Relaxed point defects in BeAl2SiN4 (I-42m)

Each is one defect in a periodic cell, named by the atoms that it adds and removes. Nearby atoms may have rearranged, and its site needn't be the most stable one. Unless it was free, the lattice is the bulk crystal's, which may come from another functional.

One interstitial N atom (Al24Be12N49Si12, charge +3), loosely relaxed in r2SCAN:
97
Lattice="-6.3304 -6.3304 -4.2229 6.3304 -6.3304 -4.2229 4.2203 -4.2203 8.4458" pbc="T T T"
Al -0.096 -10.529 -6.416
N 0.839 -11.685 -5.274
N -1.045 -9.449 -5.221
N 3.356 -9.65 -5.049
Be 1.22 -10.543 -4.217
N 2.781 -10.548 -4.211
Si -4.197 -8.428 -4.22
Si -0.099 -8.366 -4.232
Si 4.414 -8.374 -4.113
N 3.356 -11.446 -3.376
N 1.036 -13.657 -3.253
N 3.222 -7.471 -3.254
N 1.077 -5.252 -3.257
N 5.216 -5.256 -3.285
N -3.182 -9.454 -3.222
N 5.358 -9.464 -3.19
N 0.843 -9.398 -3.165
N -5.224 -7.398 -3.22
N -1.067 -7.353 -3.225
N -3.197 -5.22 -3.202
Al -1.955 -4.318 -2.212
Al 2.073 -12.65 -2.101
Al 2.104 -8.454 -2.106
Al -2.121 -8.423 -2.104
Al 6.417 -8.425 -2.055
Al -4.232 -6.306 -2.105
Al 0.083 -6.346 -2.148
Al 4.218 -6.331 -2.115
Al 2.141 -4.212 -2.118
Al -0.097 -10.552 -2.023
Al 4.38 -10.453 -1.988
N 3.147 -13.698 -1.018
N 5.35 -11.594 -0.954
N 1.092 -11.545 -1.01
N 3.141 -9.539 -1.006
N 1.11 -7.367 -0.988
N 5.266 -7.409 -0.988
N -3.116 -7.29 -0.955
N -0.975 -5.308 -1.014
N 3.151 -5.309 -0.994
N 1.119 -3.135 -0.983
N -1.116 -9.484 -0.943
Si -1.921 -6.394 -0.092
Si 2.096 -14.75 -0.03
Be 4.22 -12.635 0.006
Si 6.379 -10.561 0.045
Si 2.119 -10.547 0.008
Be 0.041 -8.461 0.004
Be -4.195 -8.446 0.038
Be 4.215 -8.446 0.019
Si 6.232 -6.389 0.016
Si 2.137 -6.337 0.007
Be 0.115 -4.22 0.007
Be 4.198 -4.214 0.003
N 5.309 -13.754 1.012
N 1.09 -13.725 0.968
N -1.066 -11.564 0.987
N 3.151 -11.571 0.983
N 7.385 -11.622 1.044
N -3.134 -9.512 1.015
N 1.095 -9.517 0.984
N 5.326 -9.534 0.995
N 3.152 -7.371 0.992
N -1.054 -7.336 1.019
N 1.119 -5.304 0.995
N 5.287 -5.303 1.002
Al 6.296 -12.66 2.114
Al 2.091 -12.633 2.095
Al 0.01 -10.537 2.113
Al 4.228 -10.545 2.111
Al 8.458 -10.549 2.13
Al -2.099 -8.433 2.122
Al 2.126 -8.446 2.118
Al 6.34 -8.438 2.109
Al 0.057 -6.325 2.132
Al 4.206 -6.34 2.134
Al 2.141 -4.222 2.126
N 1.037 -11.61 3.242
N -1.015 -9.453 3.246
N 3.212 -9.468 3.243
N 7.418 -9.466 3.222
N 5.269 -7.407 3.228
N 5.256 -11.653 3.258
N 1.053 -7.416 3.253
N 3.201 -5.25 3.259
N 1.074 -3.202 3.281
Be -2.068 -10.517 4.226
Be 2.107 -10.538 4.21
Be 6.353 -10.536 4.203
Si 0.014 -8.428 4.225
Si 4.265 -8.446 4.204
Be 2.139 -6.342 4.23
Be 6.328 -6.332 4.227
Si 4.209 -4.214 4.251
N 3.239 -7.407 5.204
Al 4.276 -6.337 6.326
N 3.172 -5.321 7.445

One interstitial N atom (Al24Be12N49Si12, charge -1), loosely relaxed in r2SCAN:
97
Lattice="-6.3304 -6.3304 -4.2229 6.3304 -6.3304 -4.2229 4.2203 -4.2203 8.4458" pbc="T T T"
N -1.097 -11.559 -7.495
Al 0.049 -10.554 -6.359
N 0.55 -12.1 -5.403
N 1.605 -11.046 -5.402
N -1.021 -9.497 -5.202
N 3.295 -9.347 -5.207
Si -0.006 -8.463 -4.207
Si 4.272 -8.373 -4.21
Be 2.107 -6.353 -4.21
Be 2.266 -10.375 -4.137
N -5.237 -7.419 -3.277
N -3.162 -5.256 -3.339
N 3.206 -11.611 -3.184
N 1.023 -9.439 -3.175
N 5.264 -9.432 -3.221
N -1.046 -7.421 -3.233
N 3.206 -7.389 -3.211
N 1.005 -5.264 -3.227
Al 2.079 -12.649 -2.117
Al -0.019 -10.555 -2.102
Al 4.232 -10.518 -2.094
Al -2.144 -8.424 -2.102
Al 2.113 -8.413 -2.082
Al 6.339 -8.392 -2.087
Al -4.236 -6.271 -2.14
Al -0.03 -6.334 -2.101
Al 4.251 -6.31 -2.086
Al -2.168 -4.225 -2.108
Al 2.099 -4.237 -2.115
N 3.106 -13.74 -1.011
N 1.049 -11.59 -0.976
N 5.309 -11.55 -0.997
N -1.109 -9.517 -0.985
N 3.101 -9.543 -0.972
N -3.176 -7.334 -0.98
N 1.07 -7.339 -0.971
N -1.116 -5.297 -0.987
N 3.136 -5.299 -0.974
N 1.072 -3.15 -1.003
N 5.147 -7.498 -0.93
Be 4.22 -12.656 -0.035
Si 2.085 -10.572 0.005
Si 6.324 -10.546 0.012
Be 4.146 -8.502 0.015
Be -0.02 -8.434 0.006
Be 8.413 -8.427 0.007
Si -2.145 -6.309 0.007
Si 2.098 -6.319 0.016
Be -0.017 -4.2 -0.001
Be 4.213 -4.23 0.01
Si 2.101 -2.117 -0.017
Si 6.142 -6.499 0.105
N 5.281 -13.696 0.888
N 3.121 -11.596 0.985
N 7.345 -11.578 0.995
N 5.283 -9.551 1.015
N 1.065 -9.535 0.989
N 3.104 -7.357 1.012
N 7.304 -7.394 1.048
N -1.1 -7.345 0.984
N 1.071 -5.28 0.989
N 3.123 -3.137 0.99
N 5.247 -5.333 1.052
Al 2.113 -12.695 2.11
Al 6.314 -12.696 2.113
Al -0.014 -10.564 2.109
Al 4.208 -10.585 2.118
Al 8.429 -10.552 2.115
Al 2.091 -8.453 2.114
Al -2.126 -8.429 2.106
Al -0.014 -6.314 2.102
Al 2.089 -4.201 2.121
Al 6.294 -8.482 2.161
Al 4.164 -6.343 2.169
N 1.024 -11.659 3.208
N 5.235 -11.663 3.244
N -1.03 -9.457 3.207
N 3.192 -9.481 3.221
N 7.39 -9.494 3.249
N 1.028 -7.392 3.208
N 5.216 -7.429 3.259
N 3.158 -5.234 3.258
N 1.019 -3.17 3.254
Be 2.099 -10.55 4.194
Be -2.098 -10.528 4.201
Si 4.19 -8.459 4.238
Si -0.001 -8.424 4.184
Si 8.426 -8.445 4.208
Be 2.085 -6.325 4.229
Be 6.308 -6.34 4.229
Si 4.198 -4.21 4.233
N 3.169 -7.422 5.214
N 7.396 -7.428 5.206
N 5.226 -5.25 5.206
N 3.174 -3.182 5.216
Al 4.202 -6.336 6.332
N 3.178 -5.253 7.457

One interstitial N atom (Al24Be12N49Si12, charge -3), loosely relaxed in r2SCAN:
97
Lattice="-6.3304 -6.3304 -4.2229 6.3304 -6.3304 -4.2229 4.2203 -4.2203 8.4458" pbc="T T T"
N -1.068 -11.589 -7.446
Al 0.004 -10.54 -6.315
N -1.092 -9.431 -5.295
N 1.06 -11.609 -5.196
N 3.198 -9.462 -5.2
Si -0.102 -8.338 -4.333
Si 0.043 -12.623 -4.206
Be -2.094 -10.549 -4.246
Si 4.207 -8.445 -4.205
Be -6.328 -6.328 -4.219
Be 2.104 -10.528 -4.043
N 0.835 -9.258 -3.357
N 3.413 -11.836 -3.325
N -1.12 -7.344 -3.306
N 1.017 -5.276 -3.261
N 1.065 -13.643 -3.219
N -0.988 -11.602 -3.229
N 5.224 -9.48 -3.23
N 3.178 -7.43 -3.231
N -3.216 -5.245 -3.237
Al -2.072 -8.492 -2.174
Al 0.032 -6.402 -2.166
Al 2.107 -12.493 -2.071
Al 0.172 -10.565 -2.085
N 2.111 -10.543 -2.06
Al 4.067 -10.528 -2.075
Al 2.141 -8.601 -2.085
Al 6.305 -8.451 -2.103
Al 4.215 -6.357 -2.104
Al -4.208 -6.343 -2.091
Al -2.123 -4.255 -2.082
Al 2.086 -4.272 -2.095
N -3.099 -7.429 -1.052
N -1.021 -5.356 -1.053
N 3.136 -13.727 -0.975
N 5.295 -11.563 -0.981
N -1.061 -9.546 -1.009
N 1.105 -7.392 -1.001
N 5.366 -7.299 -0.981
N 3.131 -5.331 -0.982
N 1.062 -3.158 -0.99
N 0.842 -11.821 -0.732
N 3.391 -9.273 -0.733
Si 2.112 -10.545 -0.192
Si -2.001 -6.448 -0.072
Si 2.121 -14.767 0.014
Be 4.21 -12.641 -0.001
Si -2.103 -10.535 0
Si 6.329 -10.538 0.002
Be 0.043 -8.487 -0.009
Be -4.203 -8.414 0.001
Si 2.109 -6.359 0.003
Be -0.03 -4.25 0.003
Si 2.101 -2.117 -0.023
Be 4.335 -8.327 0.098
N 3.136 -11.57 0.921
N 1.09 -9.532 0.939
N 3.132 -3.161 0.949
N 5.308 -13.743 0.995
N 7.368 -11.584 0.987
N -3.142 -9.502 0.987
N 5.403 -9.481 1.036
N -0.995 -7.45 0.959
N 1.066 -5.309 0.98
N 1.086 -1.097 0.99
N 3.147 -7.27 1.061
Al 2.066 -12.634 2.013
Al 4.198 -10.499 2.011
Al 6.321 -12.654 2.125
Al -0.012 -10.539 2.056
Al 8.445 -10.544 2.109
Al -2.12 -8.409 2.106
Al 2.098 -8.434 2.06
Al -0.033 -6.322 2.103
Al 4.263 -6.282 2.142
Al 2.104 -4.227 2.097
Al 6.384 -8.389 2.15
N 5.21 -11.565 3.149
N 0.989 -11.634 3.191
N -1.031 -9.461 3.225
N 3.152 -9.473 3.197
N 7.44 -9.465 3.246
N 1.016 -7.412 3.225
N 3.191 -5.225 3.244
N 1.033 -3.193 3.225
N 5.197 -7.455 3.253
Be 6.319 -10.564 4.204
Be 2.06 -10.53 4.194
Si 4.181 -8.478 4.208
Si -0.01 -8.435 4.218
Be 2.101 -6.337 4.221
Be 6.224 -6.432 4.323
N 3.169 -7.445 5.219
N 7.384 -7.502 5.256
N 5.153 -5.248 5.271
Al 4.176 -6.35 6.357
N 3.123 -5.302 7.473

One interstitial N atom (Al24Be12N49Si12, charge +2, atomic moments summing to 0.7 μB), loosely relaxed in r2SCAN:
97
Lattice="-6.3304 -6.3304 -4.2229 6.3304 -6.3304 -4.2229 4.2203 -4.2203 8.4458" pbc="T T T"
Al -0.098 -10.527 -6.403
N 0.827 -11.681 -5.271
N -1.063 -9.444 -5.225
N 3.418 -9.583 -5.104
Be 1.292 -10.543 -4.218
N 2.841 -10.55 -4.208
Si -4.206 -8.423 -4.214
Si -0.102 -8.377 -4.229
Si 4.387 -8.389 -4.132
N 1.034 -13.648 -3.251
N 3.421 -11.517 -3.317
N 3.218 -7.454 -3.253
N 1.073 -5.253 -3.257
N 5.212 -5.249 -3.281
N -3.189 -9.454 -3.222
N 5.359 -9.455 -3.189
N 0.831 -9.401 -3.17
N -5.225 -7.393 -3.21
N -1.075 -7.352 -3.233
N -3.193 -5.224 -3.202
Al -1.97 -4.301 -2.188
Al 2.106 -12.634 -2.124
Al 2.105 -8.462 -2.125
Al -2.124 -8.419 -2.105
Al 6.403 -8.424 -2.053
Al -4.23 -6.297 -2.086
Al 0.071 -6.35 -2.148
Al 4.213 -6.334 -2.116
Al 2.135 -4.214 -2.118
Al -0.098 -10.552 -2.036
Al 4.367 -10.471 -2.011
N 3.151 -13.7 -1.016
N 5.355 -11.593 -0.952
N 1.095 -11.548 -1.019
N 3.143 -9.537 -1.008
N 1.108 -7.374 -0.996
N 5.26 -7.405 -0.981
N -3.119 -7.306 -0.959
N -0.975 -5.318 -1.015
N 3.147 -5.305 -0.993
N 1.115 -3.131 -0.986
N -1.121 -9.49 -0.948
Si -1.948 -6.381 -0.072
Si 2.095 -14.748 -0.031
Be 4.232 -12.636 0.01
Si 6.378 -10.566 0.047
Si 2.12 -10.544 -0.003
Be 0.032 -8.457 0.005
Be -4.196 -8.436 0.03
Be 4.209 -8.45 0.009
Si 6.229 -6.376 0.014
Si 2.129 -6.341 -0.002
Be 0.091 -4.221 0.007
Be 4.194 -4.212 0.004
N 5.314 -13.752 1.022
N 1.084 -13.722 0.966
N -1.068 -11.563 0.984
N 3.147 -11.57 0.981
N 7.392 -11.62 1.047
N -3.135 -9.51 1.017
N 1.095 -9.523 0.983
N 5.326 -9.533 0.994
N -1.042 -7.355 1.009
N 3.143 -7.37 0.992
N 1.116 -5.309 0.997
N 5.269 -5.306 1.007
Al 6.33 -12.677 2.139
Al 2.084 -12.629 2.093
Al 4.234 -10.55 2.109
Al 0.005 -10.534 2.113
Al 8.464 -10.548 2.136
Al 2.124 -8.451 2.117
Al -2.092 -8.432 2.121
Al 6.342 -8.432 2.104
Al 0.051 -6.333 2.132
Al 4.198 -6.342 2.135
Al 2.133 -4.221 2.125
N 1.027 -11.61 3.24
N -1.015 -9.451 3.25
N 3.212 -9.47 3.24
N 7.417 -9.462 3.218
N 5.268 -7.406 3.225
N 5.252 -11.66 3.255
N 1.054 -7.421 3.256
N 3.194 -5.249 3.26
N 1.071 -3.201 3.283
Be -2.077 -10.524 4.227
Be 2.099 -10.534 4.222
Be 6.352 -10.545 4.208
Si 0.014 -8.432 4.236
Si 4.262 -8.447 4.203
Be 2.14 -6.345 4.235
Be 6.33 -6.328 4.216
Si 4.206 -4.211 4.249
N 3.243 -7.412 5.201
Al 4.267 -6.332 6.327
N 3.184 -5.303 7.458

One interstitial N atom (Al24Be12N49Si12, charge -2, atomic moments summing to 0.8 μB), loosely relaxed in r2SCAN:
97
Lattice="-6.3304 -6.3304 -4.2229 6.3304 -6.3304 -4.2229 4.2203 -4.2203 8.4458" pbc="T T T"
Al -0.001 -10.545 -6.345
N -1.066 -9.454 -5.274
N 1.061 -11.61 -5.241
N 3.203 -9.459 -5.243
Be 2.122 -10.539 -4.257
Si -0.041 -8.399 -4.306
Si 0.053 -12.612 -4.22
Be -2.091 -10.557 -4.24
Si 4.206 -8.445 -4.223
N 3.286 -11.712 -3.364
N 0.954 -9.376 -3.374
N -1.065 -7.399 -3.285
N -3.206 -5.255 -3.254
N 1.015 -5.28 -3.252
N 1.066 -13.643 -3.231
N -0.984 -11.601 -3.235
N 5.223 -9.48 -3.245
N 3.178 -7.429 -3.242
N 5.253 -5.255 -3.24
Al -2.082 -8.485 -2.155
Al 2.101 -12.52 -2.063
Al 0.142 -10.564 -2.072
Al 4.098 -10.521 -2.073
Al 2.142 -8.564 -2.078
Al 6.304 -8.449 -2.116
Al -4.214 -6.35 -2.125
Al 0.023 -6.392 -2.144
Al 4.217 -6.354 -2.113
Al 2.088 -4.273 -2.094
Al -2.116 -4.25 -2.114
N 2.116 -10.538 -1.726
N 3.134 -13.716 -0.978
N 5.282 -11.563 -0.986
N -1.055 -9.534 -0.997
N -3.114 -7.406 -1.047
N 1.095 -7.396 -0.99
N 5.381 -7.283 -0.992
N -1.044 -5.341 -1.045
N 3.134 -5.335 -0.984
N 1.063 -3.162 -0.992
N 0.795 -11.866 -0.787
N 3.436 -9.225 -0.797
Si -2.065 -6.385 -0.06
Si 2.111 -14.763 0.007
Be 4.211 -12.644 -0.006
Si 2.101 -10.551 -0.041
Si -2.101 -10.539 0.002
Si 6.324 -10.531 -0.007
Be 0.016 -8.46 -0.003
Be -4.208 -8.415 -0.008
Si 2.114 -6.357 0.006
Be -0.026 -4.244 -0.004
Si 2.098 -2.126 -0.02
Be 4.374 -8.287 0.078
N 5.306 -13.74 0.979
N 3.135 -11.574 0.967
N 7.365 -11.574 0.971
N -3.141 -9.503 0.982
N 1.078 -9.521 0.979
N 5.386 -9.482 1.028
N -1.055 -7.39 0.969
N 1.07 -5.311 0.98
N 3.134 -3.159 0.958
N 1.078 -1.1 0.974
N 3.156 -7.284 1.053
Al 2.073 -12.658 2.057
Al 6.327 -12.649 2.096
Al -0.021 -10.553 2.085
Al 4.219 -10.508 2.051
Al 8.44 -10.541 2.1
Al -2.127 -8.411 2.107
Al 2.112 -8.426 2.087
Al 6.378 -8.39 2.138
Al -0.029 -6.317 2.105
Al 4.266 -6.285 2.139
Al 2.106 -4.227 2.099
N 0.998 -11.643 3.207
N 5.231 -11.592 3.169
N -1.037 -9.459 3.223
N 3.156 -9.489 3.213
N 7.434 -9.46 3.237
N 5.187 -7.472 3.247
N 1.017 -7.407 3.223
N 3.198 -5.225 3.24
N 1.025 -3.191 3.217
Be 2.084 -10.558 4.196
Be 6.325 -10.565 4.206
Be 10.543 -10.551 4.215
Si 4.182 -8.486 4.215
Si -0.007 -8.437 4.211
Be 2.105 -6.33 4.214
Be 6.188 -6.47 4.308
N 3.174 -7.439 5.208
N 7.384 -7.49 5.255
N 5.168 -5.254 5.265
Al 4.179 -6.351 6.353
N 3.119 -5.301 7.46

One interstitial Al atom (Al25Be12N48Si12, charge +3), loosely relaxed in r2SCAN:
97
Lattice="-6.3304 -6.3304 -4.2229 6.3304 -6.3304 -4.2229 4.2203 -4.2203 8.4458" pbc="T T T"
Al -0.024 -10.547 -6.346
N 1.01 -11.641 -5.212
N -1.032 -9.468 -5.212
N 3.281 -9.438 -5.244
Al 4.215 -10.555 -4.221
Be 1.793 -10.545 -4.229
Si -4.205 -8.43 -4.219
Si -0.023 -8.426 -4.242
Si 4.218 -8.197 -4.221
N -3.234 -5.288 -3.284
N 1.045 -13.683 -3.244
N 3.286 -11.672 -3.195
N 1.009 -9.461 -3.236
N 5.154 -9.441 -3.197
N -1.039 -7.411 -3.241
N 3.157 -7.35 -3.214
N 5.242 -5.253 -3.231
N 1.018 -5.23 -3.235
Al -2.107 -4.221 -2.401
Al 2.093 -12.688 -2.073
Al -0.017 -10.561 -2.097
Al -2.107 -8.479 -2.146
Al 2.091 -8.427 -2.099
Al 6.341 -8.426 -2.071
Al -4.235 -6.346 -2.122
Al 0.013 -6.347 -2.15
Al 4.218 -6.293 -2.075
Al 2.127 -4.217 -2.129
Al 4.216 -10.558 -1.817
N 3.148 -13.749 -0.981
N 1.092 -11.569 -0.993
N -1.08 -9.519 -0.992
N -3.171 -7.422 -1.011
N 5.29 -7.361 -0.982
N 1.062 -7.344 -0.986
N -1.179 -5.335 -1.028
N 3.124 -5.291 -0.975
N 1.088 -3.133 -0.99
N 5.343 -11.623 -0.929
N 3.092 -9.486 -0.935
Be 4.242 -16.849 0.012
Be 4.215 -12.693 0.035
Si 2.08 -10.553 0.036
Si 6.36 -10.56 0.033
Si -2.104 -10.548 -0.001
Be 0.023 -8.485 0.003
Be 8.42 -8.477 0
Be 4.212 -8.413 0.039
Si -2.11 -6.579 -0.001
Si 2.122 -6.343 -0.001
Si 6.31 -6.344 0.017
Be 0.303 -4.213 0.007
Be 4.212 -4.22 0
N 5.312 -13.761 1.003
N 1.084 -13.74 0.98
N -1.076 -11.572 0.983
N 3.137 -11.58 0.986
N 7.388 -11.585 1.003
N -3.138 -9.51 0.974
N 1.07 -9.524 1.004
N 5.312 -9.529 0.984
N -1.051 -7.422 1.007
N 3.132 -7.355 0.997
N 1.086 -5.306 0.993
N 5.301 -5.3 0.986
N 3.128 -3.15 0.976
N 1.063 -1.101 0.992
Al 2.106 -12.664 2.106
Al 6.314 -12.639 2.082
Al -0.006 -10.553 2.117
Al 4.221 -10.55 2.108
Al 8.445 -10.513 2.09
Al -2.118 -8.477 2.137
Al 2.112 -8.446 2.117
Al 6.337 -8.439 2.102
Al 0.012 -6.35 2.125
Al 4.222 -6.327 2.111
Al 2.129 -4.221 2.125
N 1.025 -11.639 3.23
N 5.259 -11.639 3.236
N -1.041 -9.484 3.243
N 3.202 -9.468 3.236
N 7.413 -9.466 3.232
N 1.031 -7.42 3.245
N 5.27 -7.404 3.214
N 3.201 -5.242 3.233
N 1.016 -3.212 3.233
Be 2.107 -10.58 4.184
Be 6.304 -10.506 4.211
Si -0.027 -8.446 4.196
Si 4.254 -8.431 4.181
Si 8.436 -8.443 4.226
Be 2.128 -6.301 4.194
Be 6.331 -6.332 4.22
N 3.237 -7.375 5.156
Al 4.235 -6.313 6.318
N 3.172 -5.243 7.446

One interstitial Al atom (Al25Be12N48Si12, charge +2, atomic moments summing to 0.2 μB), loosely relaxed in r2SCAN:
97
Lattice="-6.3304 -6.3304 -4.2229 6.3304 -6.3304 -4.2229 4.2203 -4.2203 8.4458" pbc="T T T"
Al -0.016 -10.55 -6.34
N 3.315 -9.428 -5.275
N 1.018 -11.642 -5.202
N -1.031 -9.473 -5.216
Be 1.825 -10.602 -4.152
Si -4.206 -8.425 -4.214
Si -0.02 -8.439 -4.238
Si 4.229 -8.217 -4.218
N -3.24 -5.292 -3.302
N 1.04 -13.686 -3.239
N 3.243 -11.651 -3.213
N 1.006 -9.472 -3.23
N 5.227 -9.468 -3.217
N -1.034 -7.411 -3.248
N 3.168 -7.353 -3.217
N 5.246 -5.255 -3.228
N 1.014 -5.239 -3.233
Al -2.118 -4.222 -2.411
Al -2.102 -8.479 -2.153
Al 2.099 -12.696 -2.077
Al -0.023 -10.561 -2.092
Al 2.104 -8.438 -2.111
Al 6.368 -8.43 -2.081
Al -4.233 -6.341 -2.127
Al -0.002 -6.342 -2.138
Al 4.223 -6.3 -2.077
Al 2.116 -4.221 -2.122
Al 4.207 -10.541 -1.849
N -1.26 -5.387 -1.066
N 3.146 -13.748 -0.973
N 1.094 -11.573 -0.993
N -1.08 -9.516 -0.988
N -3.199 -7.451 -1.027
N 5.297 -7.372 -0.987
N 1.066 -7.348 -0.995
N 3.127 -5.295 -0.976
N 1.097 -3.116 -0.999
N 5.327 -11.613 -0.939
N 3.097 -9.484 -0.925
Be 4.239 -16.845 0.009
Be 4.208 -12.692 0.038
Si 2.081 -10.553 0.038
Si 6.351 -10.558 0.032
Si -2.104 -10.547 -0.002
Be 0.027 -8.471 0.004
Be 8.42 -8.478 0.007
Be 4.215 -8.414 0.043
Si -2.156 -6.597 -0.001
Si 2.113 -6.338 -0.002
Si 6.31 -6.35 0.016
Al -2.099 -4.228 -0.013
Be 4.219 -4.22 0.002
Be 0.345 -4.068 0.147
N 5.306 -13.759 1.001
N -1.074 -11.573 0.979
N 3.135 -11.583 0.99
N 7.382 -11.583 0.999
N -3.138 -9.516 0.975
N 1.069 -9.524 1.005
N 5.305 -9.531 0.99
N -1.05 -7.41 0.998
N 3.134 -7.349 0.995
N 1.091 -5.299 1.001
N 5.302 -5.303 0.985
N 3.14 -3.15 0.97
N 1.065 -1.075 0.983
Al 2.104 -12.67 2.106
Al 6.326 -12.651 2.083
Al -0.009 -10.552 2.116
Al 4.219 -10.556 2.111
Al 8.443 -10.517 2.089
Al -2.125 -8.461 2.124
Al 2.109 -8.439 2.112
Al 6.336 -8.442 2.102
Al 0.009 -6.34 2.114
Al 4.221 -6.326 2.111
Al 2.126 -4.205 2.125
N 1.027 -11.637 3.227
N 5.26 -11.648 3.235
N -1.047 -9.472 3.23
N 3.202 -9.465 3.234
N 7.413 -9.467 3.235
N 1.026 -7.415 3.239
N 5.27 -7.406 3.214
N 3.199 -5.238 3.23
N 1.018 -3.211 3.251
Be 2.107 -10.58 4.186
Be 6.306 -10.518 4.221
Si -0.031 -8.441 4.192
Si 4.255 -8.432 4.185
Si 8.436 -8.445 4.234
Be 2.12 -6.302 4.197
Be 6.329 -6.336 4.225
N 3.238 -7.376 5.151
N 7.408 -7.414 5.207
Al 4.234 -6.313 6.314
N 3.174 -5.241 7.445

One interstitial Si atom (Al24Be12N48Si13, charge +4), loosely relaxed in r2SCAN:
97
Lattice="-6.3304 -6.3304 -4.2229 6.3304 -6.3304 -4.2229 4.2203 -4.2203 8.4458" pbc="T T T"
Al -0.032 -10.544 -6.344
N 1.009 -11.641 -5.214
N -1.032 -9.461 -5.21
N 3.315 -9.492 -5.199
Si 4.217 -10.556 -4.219
Be 1.754 -10.546 -4.227
Si -4.201 -8.43 -4.221
Si -0.026 -8.422 -4.237
Si 4.218 -8.176 -4.219
N 1.053 -13.679 -3.252
N -3.239 -5.293 -3.282
N 3.319 -11.621 -3.238
N 1.009 -9.459 -3.235
N 5.121 -9.494 -3.237
N -1.04 -7.399 -3.232
N 3.159 -7.356 -3.21
N 5.242 -5.25 -3.235
N 1.017 -5.225 -3.232
Al -2.108 -4.223 -2.43
Al 0.025 -6.342 -2.155
Al 2.079 -12.689 -2.068
Al -0.024 -10.561 -2.097
Al -2.105 -8.483 -2.149
Al 2.084 -8.425 -2.093
Al 6.351 -8.433 -2.065
Al -4.245 -6.349 -2.127
Al 4.22 -6.288 -2.075
Al 2.135 -4.214 -2.133
Al 4.214 -10.558 -1.788
N 3.151 -13.738 -0.99
N 1.098 -11.561 -1
N -1.081 -9.517 -0.991
N -3.171 -7.417 -1.015
N 5.289 -7.371 -0.991
N 1.053 -7.336 -0.982
N -1.214 -5.285 -0.984
N 3.127 -5.29 -0.976
N 1.089 -3.135 -0.992
N 5.345 -11.628 -0.928
N 3.089 -9.48 -0.934
Be 4.24 -16.844 0.012
Be 4.211 -12.692 0.039
Si -2.103 -10.551 -0.003
Si 6.362 -10.567 0.039
Si 2.075 -10.548 0.041
Be 0.022 -8.491 0.002
Be 4.21 -8.411 0.042
Si -2.112 -6.603 -0.002
Si 2.128 -6.342 -0.002
Si 6.306 -6.346 0.013
Be 0.347 -4.215 0.006
Be 4.213 -4.218 -0.001
N 5.314 -13.765 1.009
N 1.086 -13.735 0.976
N -1.074 -11.573 0.981
N 3.139 -11.575 0.984
N 7.389 -11.598 1.014
N -3.14 -9.511 0.971
N 1.067 -9.52 1.006
N 5.315 -9.531 0.984
N -1.054 -7.416 1.011
N 3.134 -7.354 0.996
N 1.087 -5.307 0.994
N 5.302 -5.304 0.981
N 3.129 -3.148 0.975
N 1.053 -1.11 0.989
Al 2.106 -12.659 2.104
Al 6.303 -12.641 2.081
Al -0.007 -10.554 2.116
Al 4.223 -10.549 2.11
Al 8.445 -10.511 2.089
Al -2.121 -8.482 2.138
Al 2.114 -8.447 2.117
Al 6.339 -8.437 2.1
Al 0.019 -6.352 2.129
Al 4.223 -6.327 2.112
Al 2.137 -4.223 2.126
N 1.025 -11.637 3.232
N 5.267 -11.642 3.243
N -1.045 -9.485 3.243
N 3.203 -9.468 3.239
N 7.413 -9.465 3.231
N 1.031 -7.424 3.248
N 5.273 -7.404 3.212
N 3.2 -5.246 3.234
N 1.014 -3.223 3.232
Be 2.106 -10.581 4.18
Be 6.306 -10.501 4.209
Si -0.031 -8.449 4.194
Si 4.257 -8.428 4.177
Si 8.435 -8.438 4.223
Be 2.13 -6.302 4.192
Be 6.329 -6.333 4.219
Be 2.091 -2.152 4.225
N 3.239 -7.374 5.157
Al 4.241 -6.313 6.314
N 3.17 -5.25 7.444
